Relaxed structures from a DFT study of N in place of O at the 180° domain wall on (010) in polar orthorhombic (Pca21) HfO2

They can include metastable forms and reference structures, such as a clean host or a free molecule. Learned potentials proposed many of the starting structures, and made any amorphous part.

The defect with the wall at one place (Hf72NO143, charge -1), relaxed in r2SCAN+rVV10:
216
Lattice="5.0761 5.1789 0 -5.0761 5.1789 0 -0.0003 0.0001 44.8924" pbc="T T T"
O -1.305 1.526 0.004
O 1.23 3.745 0.004
O -1.308 4.019 0.002
O 3.768 4.019 0.001
O -3.842 6.238 0.002
O 1.234 6.238 0.002
O -1.305 6.705 0.004
O 1.23 8.924 0.004
Hf 0.038 2.5 1.208
Hf -2.501 5.261 1.207
Hf 2.575 5.261 1.208
Hf 0.039 7.679 1.208
O 1.781 1.869 2.208
O -0.756 5.889 2.207
O 4.32 5.889 2.207
O 1.781 7.047 2.208
O -0.855 3.337 2.801
O -3.392 4.421 2.801
O 1.684 4.421 2.801
O -0.855 8.515 2.801
Hf -2.592 2.736 3.859
Hf 2.484 2.736 3.859
Hf -0.054 5.022 3.858
Hf -0.054 10.2 3.858
O -1.302 1.384 4.809
O -3.839 6.372 4.809
O 1.237 6.373 4.809
O -1.302 6.563 4.809
O 1.228 3.796 5.201
O -1.31 3.96 5.201
O 3.766 3.961 5.2
O 1.228 8.974 5.201
Hf -0.038 2.418 6.177
Hf -2.576 5.337 6.177
Hf 2.5 5.337 6.177
Hf -0.038 7.597 6.177
O 1.806 1.907 7.131
O -0.731 5.847 7.131
O 4.345 5.847 7.131
O 1.806 7.086 7.131
O -0.749 3.266 7.851
O -3.287 4.488 7.851
O 1.789 4.488 7.851
O -0.749 8.445 7.851
Hf -2.591 2.749 8.844
Hf 2.485 2.749 8.845
Hf -0.053 5.004 8.844
Hf -0.053 10.183 8.844
O -1.311 1.36 9.763
O -3.849 6.392 9.763
O 1.227 6.392 9.763
O -1.311 6.538 9.762
O 1.213 3.807 10.185
O -1.324 3.945 10.186
O 3.751 3.945 10.186
O 1.213 8.985 10.186
Hf 2.487 5.341 11.149
Hf -0.05 7.589 11.149
Hf -0.05 2.412 11.151
Hf -2.588 5.34 11.151
O 1.806 1.911 12.088
O -0.732 5.838 12.089
O 4.342 5.84 12.089
O 1.804 7.089 12.091
O -0.749 3.259 12.825
O -3.288 4.489 12.823
O 1.789 4.49 12.822
O -0.752 8.438 12.821
Hf -2.602 2.745 13.822
Hf 2.474 2.749 13.818
Hf -0.062 5.004 13.821
Hf -0.065 10.177 13.816
O -1.321 1.354 14.732
O -3.864 6.394 14.717
O 1.221 6.389 14.731
O -1.32 6.536 14.722
O 1.197 8.984 15.149
O 1.199 3.809 15.151
O -1.337 3.94 15.154
O 3.737 3.944 15.153
Hf -0.057 2.409 16.122
Hf -2.601 5.346 16.111
Hf 2.476 5.334 16.129
Hf -0.07 7.598 16.135
O 1.811 1.925 17.029
O -0.753 5.835 17.054
O 4.322 5.847 17.068
O 1.784 7.079 17.06
O -0.759 3.259 17.794
O -3.296 4.482 17.767
O 1.761 4.487 17.799
O -0.747 8.424 17.802
Hf 2.441 2.727 18.806
Hf -2.614 2.758 18.767
Hf -0.069 5.014 18.777
Hf -0.046 10.221 18.806
N 1.202 1.244 19.736
O 1.198 6.407 19.726
O 3.693 6.543 19.735
O -1.296 6.551 19.73
O -1.35 3.976 20.102
O 3.729 3.974 20.14
O 1.202 8.949 20.112
O 1.187 3.847 20.152
Hf -0.064 2.405 21.03
Hf -2.642 5.363 21.042
Hf 2.443 5.344 21.076
Hf -0.085 7.625 21.08
O -0.966 6.015 22.194
O 4.092 6.01 22.204
O 1.571 6.965 22.191
O 1.543 1.767 22.268
O -0.765 3.369 22.704
O -3.336 4.415 22.685
O 1.769 4.437 22.725
O -0.785 8.545 22.71
Hf -2.453 2.684 23.672
Hf 2.602 2.678 23.707
Hf -4.997 5.128 23.684
Hf 0.056 5.111 23.685
O 1.288 3.652 24.942
O -1.249 4.138 24.937
O 3.838 4.147 24.937
O 1.298 8.833 24.925
O -1.346 1.469 24.976
O -3.886 6.326 25.001
O 1.19 6.326 24.978
O -1.344 6.639 24.978
Hf -0.082 2.687 26.114
Hf -2.619 5.095 26.114
Hf 2.456 5.103 26.105
Hf -0.072 7.869 26.102
O -1.826 8.49 27.144
O -1.828 3.314 27.15
O -4.362 4.464 27.151
O 0.712 4.467 27.152
O 0.753 1.864 27.768
O -1.784 5.917 27.767
O 3.296 5.919 27.76
O 0.756 7.041 27.76
Hf -0.02 0.158 28.765
Hf -0.02 5.337 28.765
Hf -2.557 7.626 28.761
Hf 2.517 7.622 28.765
O 1.245 3.8 29.758
O -1.293 3.979 29.757
O 3.783 3.98 29.756
O 1.245 8.979 29.758
O -1.316 1.385 30.151
O -3.853 6.394 30.153
O 1.223 6.394 30.151
O -1.316 6.566 30.153
Hf -0.032 2.757 31.084
Hf -2.57 5.023 31.083
Hf 2.505 5.022 31.084
Hf -0.033 7.936 31.085
O -1.873 3.278 32.08
O 3.203 3.278 32.081
O -4.411 4.501 32.081
O 0.665 4.501 32.08
O 0.657 1.919 32.803
O -1.881 5.859 32.802
O 3.195 5.859 32.802
O 0.657 7.097 32.802
Hf -0.034 0.173 33.752
Hf -0.034 5.352 33.752
Hf -2.572 7.604 33.751
Hf 2.504 7.604 33.751
O 1.239 3.817 34.714
O -1.299 3.959 34.715
O 3.777 3.959 34.715
O 1.239 8.996 34.714
O -1.311 1.373 35.135
O -3.849 6.404 35.135
O 1.227 6.404 35.135
O -1.311 6.551 35.135
Hf -0.032 2.76 36.059
Hf -2.57 5.015 36.058
Hf 2.506 5.015 36.058
Hf -0.032 7.939 36.058
O -1.875 3.275 37.047
O 3.202 3.275 37.047
O 0.664 4.499 37.047
O 0.664 9.678 37.047
O 0.648 1.916 37.769
O -1.889 5.858 37.769
O 3.187 5.858 37.769
O 0.648 7.095 37.769
Hf -0.045 0.166 38.726
Hf -0.045 5.345 38.726
Hf -2.583 7.607 38.725
Hf 2.494 7.607 38.725
O 1.227 3.804 39.697
O -1.311 3.968 39.697
O 3.765 3.968 39.697
O 1.227 8.983 39.697
O -1.317 1.391 40.09
O -3.855 6.38 40.09
O 1.222 6.381 40.09
O -1.317 6.57 40.09
Hf -0.026 2.742 41.044
Hf -2.564 5.029 41.043
Hf 2.512 5.029 41.043
Hf -0.026 7.921 41.044
O -1.762 3.344 42.098
O -4.3 4.426 42.098
O 0.777 4.426 42.098
O -1.762 8.523 42.098
O 0.68 1.874 42.692
O -1.858 5.897 42.692
O 3.218 5.897 42.691
O 0.68 7.052 42.692
Hf 2.426 2.503 43.695
Hf -0.114 5.264 43.695
Hf 4.963 5.264 43.695
Hf 2.426 7.682 43.695

The defect with the wall at one place (Hf72NO143, charge -1), relaxed in r2SCAN+rVV10:
216
Lattice="5.0761 5.1789 0 -5.0761 5.1789 0 -0.0003 0.0001 44.8924" pbc="T T T"
O -1.3 1.526 0.004
O 1.233 3.744 0.003
O -1.305 4.019 0
O 3.771 4.019 0
O -3.837 6.238 0.002
O 1.24 6.238 0.002
O -1.3 6.705 0.004
O 1.233 8.923 0.003
Hf 0.043 2.501 1.209
Hf -2.497 5.26 1.209
Hf 2.579 5.26 1.209
Hf 0.043 7.679 1.209
O 1.784 1.866 2.209
O -0.753 5.891 2.208
O 4.323 5.891 2.208
O 1.784 7.045 2.208
O -0.857 3.34 2.798
O -3.395 4.417 2.798
O 1.681 4.417 2.798
O -0.857 8.519 2.798
Hf -2.59 2.735 3.86
Hf 2.486 2.735 3.86
Hf -0.052 5.022 3.859
Hf -0.052 10.2 3.859
O -1.3 1.384 4.809
O -3.838 6.372 4.809
O 1.239 6.372 4.809
O -1.3 6.563 4.809
O 1.23 3.795 5.201
O -1.308 3.96 5.201
O 3.768 3.96 5.201
O 1.23 8.974 5.201
Hf -0.036 2.418 6.178
Hf -2.574 5.336 6.178
Hf 2.502 5.336 6.178
Hf -0.036 7.597 6.178
O 1.808 1.907 7.13
O -0.729 5.847 7.13
O 4.347 5.847 7.13
O 1.808 7.086 7.13
O -0.75 3.265 7.851
O -3.287 4.488 7.852
O 1.789 4.488 7.852
O -0.75 8.444 7.851
Hf -2.593 2.749 8.845
Hf 2.483 2.749 8.846
Hf -0.055 5.003 8.845
Hf -0.055 10.182 8.845
O -1.314 1.359 9.763
O -3.852 6.392 9.762
O 1.224 6.393 9.762
O -1.314 6.537 9.762
O 1.21 3.807 10.185
O -1.327 3.944 10.186
O 3.749 3.944 10.186
O 1.21 8.985 10.186
Hf -0.053 2.411 11.152
Hf -2.591 5.339 11.152
Hf 2.484 5.34 11.15
Hf -0.053 7.588 11.15
O 1.804 1.912 12.087
O -0.734 5.837 12.087
O 4.34 5.838 12.088
O 1.801 7.089 12.09
O -0.754 3.257 12.825
O -3.292 4.489 12.823
O 1.785 4.49 12.822
O -0.756 8.437 12.822
Hf -2.608 2.745 13.823
Hf 2.468 2.749 13.82
Hf -0.068 5.002 13.822
Hf -0.072 10.176 13.818
O -3.871 6.395 14.714
O 1.213 6.39 14.728
O -1.327 6.533 14.72
O 3.748 6.53 14.729
O 1.192 3.811 15.152
O -1.344 3.936 15.155
O 3.73 3.94 15.154
O 1.19 8.986 15.151
Hf -0.064 2.405 16.122
Hf -2.607 5.346 16.112
Hf 2.47 5.335 16.128
Hf -0.076 7.595 16.134
O 1.817 1.931 17.018
O -0.749 5.827 17.047
O 4.326 5.839 17.057
O 1.788 7.084 17.052
O -0.764 3.252 17.799
O -3.298 4.486 17.774
O 1.756 4.492 17.803
O -0.747 8.418 17.807
Hf 2.427 2.733 18.804
Hf -2.633 2.763 18.77
Hf -0.085 5.005 18.78
Hf -0.068 10.213 18.808
N 1.183 1.251 19.701
O 1.179 6.419 19.699
O -1.318 6.538 19.703
O 3.675 6.525 19.705
O -1.361 3.946 20.116
O 1.187 8.976 20.128
O 1.178 3.872 20.167
O 3.715 3.941 20.157
Hf -0.064 2.39 21.011
Hf -2.646 5.38 21.021
Hf 2.442 5.359 21.064
Hf -0.088 7.605 21.065
O 1.749 1.91 22.1
O -0.774 5.879 22.05
O 4.267 5.878 22.067
O 1.749 7.092 22.051
O -0.744 3.277 22.782
O -3.313 4.508 22.762
O 1.795 4.522 22.799
O -0.756 8.453 22.787
Hf -2.578 2.776 23.7
Hf 2.483 2.767 23.731
Hf -0.056 5.018 23.705
Hf -0.051 10.206 23.712
O -1.332 1.392 24.721
O -3.871 6.398 24.729
O 1.207 6.405 24.712
O -1.331 6.567 24.717
O 1.229 3.796 25.114
O -1.309 3.998 25.105
O 3.774 4.002 25.11
O 1.237 8.974 25.099
Hf -0.071 2.449 26.037
Hf -2.605 5.34 26.038
Hf 2.468 5.347 26.031
Hf -0.063 7.629 26.029
O -0.911 5.981 27.146
O 1.625 6.994 27.145
O 1.622 1.812 27.151
O 4.159 5.982 27.151
O -0.756 3.341 27.693
O -3.292 4.452 27.695
O 1.786 4.456 27.695
O -0.751 8.517 27.692
Hf -2.474 2.676 28.675
Hf 2.605 2.68 28.672
Hf 0.063 5.11 28.674
Hf 0.063 10.289 28.674
O -1.323 1.448 29.934
O 1.28 3.655 29.905
O -1.257 4.13 29.908
O 3.82 4.131 29.908
O -3.862 6.336 29.938
O 1.216 6.337 29.935
O -1.322 6.627 29.932
O 1.28 8.833 29.906
Hf -0.081 2.684 31.085
Hf -2.622 5.097 31.085
Hf 2.455 5.098 31.085
Hf -0.083 7.863 31.085
O -1.831 3.309 32.114
O 3.244 3.309 32.113
O -4.369 4.469 32.114
O 0.707 4.47 32.114
O 0.764 1.858 32.725
O -1.773 5.921 32.724
O 3.302 5.92 32.725
O 0.764 7.036 32.724
Hf -0.017 0.156 33.74
Hf -0.017 5.335 33.74
Hf -2.554 7.622 33.739
Hf 2.522 7.622 33.739
O 1.243 3.797 34.722
O -1.294 3.98 34.722
O 3.782 3.98 34.722
O 1.243 8.975 34.722
O -1.308 1.385 35.114
O -3.846 6.392 35.114
O 1.23 6.392 35.114
O -1.308 6.564 35.114
Hf -0.029 2.754 36.059
Hf -2.567 5.021 36.059
Hf 2.509 5.021 36.059
Hf -0.029 7.933 36.059
O -1.862 3.28 37.05
O 3.214 3.28 37.05
O -4.4 4.495 37.05
O 0.676 4.495 37.05
O 0.667 1.911 37.761
O -1.871 5.864 37.761
O 3.205 5.864 37.761
O 0.667 7.089 37.761
Hf -0.035 0.165 38.724
Hf -0.035 5.344 38.725
Hf -2.573 7.609 38.724
Hf 2.503 7.609 38.724
O 1.234 3.802 39.698
O -1.303 3.971 39.698
O 3.773 3.971 39.698
O 1.234 8.98 39.698
O -1.309 1.393 40.087
O -3.846 6.38 40.087
O 1.23 6.38 40.087
O -1.308 6.572 40.087
Hf -0.019 2.741 41.044
Hf -2.557 5.029 41.044
Hf 2.519 5.029 41.044
Hf -0.019 7.92 41.044
O -1.756 3.344 42.098
O -4.293 4.427 42.098
O 0.783 4.427 42.098
O -1.756 8.522 42.098
O 0.688 1.873 42.691
O -1.849 5.897 42.69
O 3.227 5.897 42.69
O 0.688 7.052 42.691
Hf 2.432 2.503 43.696
Hf -0.107 5.264 43.696
Hf 4.969 5.264 43.695
Hf 2.432 7.682 43.696
